Relaxed structures from a DFT study of Al (Fm-3m); in compression along [100]

They can include metastable forms, forms that only their symmetry keeps from distorting, and reference structures, such as a clean host or a free molecule. Many lattices were held, and may come from another functional.

The crystal (Al), relaxed in r2SCAN with its compressive strain held at 0.8% and its other strains free:
{"group": "I4/mmm", "cell": {"a": 2.828, "c": 3.956}, "sites": [["Al", "2a", 0, 0, 0]]}

The crystal (Al), relaxed in r2SCAN with its compressive strain held at 2% and its other strains free:
{"group": "I4/mmm", "cell": {"a": 2.839, "c": 3.908}, "sites": [["Al", "2a", 0, 0, 0]]}

The crystal (Al), relaxed in r2SCAN with its compressive strain held at 4% and its other strains free:
{"group": "I4/mmm", "cell": {"a": 2.86, "c": 3.829}, "sites": [["Al", "2a", 0, 0, 0]]}

The crystal (Al), relaxed in r2SCAN with its compressive strain held at 6% and its other strains free:
{"group": "I4/mmm", "cell": {"a": 2.885, "c": 3.749}, "sites": [["Al", "2a", 0, 0, 0]]}

The crystal (Al), relaxed in r2SCAN with its compressive strain held at 8% and its other strains free:
{"group": "I4/mmm", "cell": {"a": 2.914, "c": 3.669}, "sites": [["Al", "2a", 0, 0, 0]]}

The crystal (Al), relaxed in r2SCAN with its compressive strain held at 10% and its other strains free:
{"group": "I4/mmm", "cell": {"a": 2.942, "c": 3.589}, "sites": [["Al", "2a", 0, 0, 0]]}

The crystal (Al), relaxed in r2SCAN with its compressive strain held at 12% and its other strains free:
{"group": "I4/mmm", "cell": {"a": 2.977, "c": 3.51}, "sites": [["Al", "2a", 0, 0, 0]]}

The crystal (Al), relaxed in r2SCAN with its compressive strain held at 14% and its other strains free:
{"group": "I4/mmm", "cell": {"a": 3.024, "c": 3.43}, "sites": [["Al", "2a", 0, 0, 0]]}

The crystal (Al), relaxed in r2SCAN with its compressive strain held at 13% and its other strains free:
{"group": "I4/mmm", "cell": {"a": 3.0, "c": 3.47}, "sites": [["Al", "2a", 0, 0, 0]]}

The crystal (Al), relaxed in r2SCAN with its compressive strain held at 12.5% and its other strains free:
{"group": "I4/mmm", "cell": {"a": 2.988, "c": 3.49}, "sites": [["Al", "2a", 0, 0, 0]]}

The crystal (Al), relaxed in r2SCAN with its compressive strain held at 11.18% and its other strains free:
{"group": "I4/mmm", "cell": {"a": 2.962, "c": 3.542}, "sites": [["Al", "2a", 0, 0, 0]]}

The crystal (Al), relaxed in PBEsol with its compressive strain held at 0.8% and its other strains free:
{"group": "I4/mmm", "cell": {"a": 2.848, "c": 3.984}, "sites": [["Al", "2a", 0, 0, 0]]}

The crystal (Al), relaxed in PBEsol with its compressive strain held at 2% and its other strains free:
{"group": "I4/mmm", "cell": {"a": 2.861, "c": 3.936}, "sites": [["Al", "2a", 0, 0, 0]]}

The crystal (Al), relaxed in PBEsol with its compressive strain held at 4% and its other strains free:
{"group": "I4/mmm", "cell": {"a": 2.884, "c": 3.855}, "sites": [["Al", "2a", 0, 0, 0]]}

The crystal (Al), relaxed in PBEsol with its compressive strain held at 6% and its other strains free:
{"group": "I4/mmm", "cell": {"a": 2.91, "c": 3.775}, "sites": [["Al", "2a", 0, 0, 0]]}

The crystal (Al), relaxed in PBEsol with its compressive strain held at 8% and its other strains free:
{"group": "I4/mmm", "cell": {"a": 2.938, "c": 3.695}, "sites": [["Al", "2a", 0, 0, 0]]}

The crystal (Al), relaxed in PBEsol with its compressive strain held at 10% and its other strains free:
{"group": "I4/mmm", "cell": {"a": 2.967, "c": 3.614}, "sites": [["Al", "2a", 0, 0, 0]]}

The crystal (Al), relaxed in PBEsol with its compressive strain held at 12% and its other strains free:
{"group": "I4/mmm", "cell": {"a": 3.003, "c": 3.534}, "sites": [["Al", "2a", 0, 0, 0]]}

The crystal (Al), relaxed in PBEsol with its compressive strain held at 14% and its other strains free:
{"group": "I4/mmm", "cell": {"a": 3.053, "c": 3.454}, "sites": [["Al", "2a", 0, 0, 0]]}

The crystal (Al), relaxed in PBEsol with its compressive strain held at 13% and its other strains free:
{"group": "I4/mmm", "cell": {"a": 3.027, "c": 3.494}, "sites": [["Al", "2a", 0, 0, 0]]}

The crystal (Al), relaxed in PBEsol with its compressive strain held at 12.5% and its other strains free:
{"group": "I4/mmm", "cell": {"a": 3.014, "c": 3.514}, "sites": [["Al", "2a", 0, 0, 0]]}

The crystal (Al), relaxed in PBEsol with its compressive strain held at 11.28% and its other strains free:
{"group": "I4/mmm", "cell": {"a": 2.989, "c": 3.563}, "sites": [["Al", "2a", 0, 0, 0]]}

The crystal (Al), relaxed in RPBE with its compressive strain held at 0.8% and its other strains free:
{"group": "I4/mmm", "cell": {"a": 2.881, "c": 4.03}, "sites": [["Al", "2a", 0, 0, 0]]}

The crystal (Al), relaxed in RPBE with its compressive strain held at 2% and its other strains free:
{"group": "I4/mmm", "cell": {"a": 2.894, "c": 3.981}, "sites": [["Al", "2a", 0, 0, 0]]}

The crystal (Al), relaxed in RPBE with its compressive strain held at 4% and its other strains free:
{"group": "I4/mmm", "cell": {"a": 2.917, "c": 3.9}, "sites": [["Al", "2a", 0, 0, 0]]}

The crystal (Al), relaxed in RPBE with its compressive strain held at 6% and its other strains free:
{"group": "I4/mmm", "cell": {"a": 2.943, "c": 3.818}, "sites": [["Al", "2a", 0, 0, 0]]}

The crystal (Al), relaxed in RPBE with its compressive strain held at 8% and its other strains free:
{"group": "I4/mmm", "cell": {"a": 2.972, "c": 3.737}, "sites": [["Al", "2a", 0, 0, 0]]}

The crystal (Al), relaxed in RPBE with its compressive strain held at 10% and its other strains free:
{"group": "I4/mmm", "cell": {"a": 3.0, "c": 3.656}, "sites": [["Al", "2a", 0, 0, 0]]}

The crystal (Al), relaxed in RPBE with its compressive strain held at 12% and its other strains free:
{"group": "I4/mmm", "cell": {"a": 3.037, "c": 3.575}, "sites": [["Al", "2a", 0, 0, 0]]}

The crystal (Al), relaxed in RPBE with its compressive strain held at 14% and its other strains free:
{"group": "I4/mmm", "cell": {"a": 3.089, "c": 3.493}, "sites": [["Al", "2a", 0, 0, 0]]}

The crystal (Al), relaxed in RPBE with its compressive strain held at 13% and its other strains free:
{"group": "I4/mmm", "cell": {"a": 3.062, "c": 3.534}, "sites": [["Al", "2a", 0, 0, 0]]}

The crystal (Al), relaxed in RPBE with its compressive strain held at 12.5% and its other strains free:
{"group": "I4/mmm", "cell": {"a": 3.049, "c": 3.554}, "sites": [["Al", "2a", 0, 0, 0]]}

The crystal (Al), relaxed in RPBE with its compressive strain held at 11.28% and its other strains free:
{"group": "I4/mmm", "cell": {"a": 3.024, "c": 3.604}, "sites": [["Al", "2a", 0, 0, 0]]}
